Relaxed surfaces of Ca2AlGe2 (Ibam)

Miller indices refer to the conventional cell with roughly a = 6.5 Å, b = 12.4 Å, c = 6.1 Å. A slab's termination, or an adsorbate's site, needn't be the most stable one. Unless it was free, the lattice is the bulk crystal's, which may come from another functional.

A (010) slab with H added as an adsorbate (Al4Ca8Ge8H), relaxed in r2SCAN with the first 12 atoms held:
21
Lattice="6.0767 0 0 0 6.5793 0 0 0 24.8694" pbc="T T F"
Ca 3.038 1.227 6.358
Ca 0 5.353 6.358
Ge 0 1.837 6.588
Ge 3.038 4.742 6.588
Al 1.519 3.29 8.061
Al 4.557 3.29 8.061
Ge 3.038 1.807 9.458
Ge 0 4.772 9.458
Ca 0 1.235 9.866
Ca 3.038 5.344 9.866
Ca 3.038 2.054 12.503
Ca 0 4.525 12.503
Ge 0 1.451 12.935
Ge 3.038 5.053 12.914
Al 1.571 6.569 14.318
Al 4.508 6.568 14.317
Ge 3.04 1.348 15.874
Ca 3.041 4.381 15.931
Ge 0.002 5.117 15.914
Ca 0.002 1.953 16.065
H 0.006 6.177 17.102
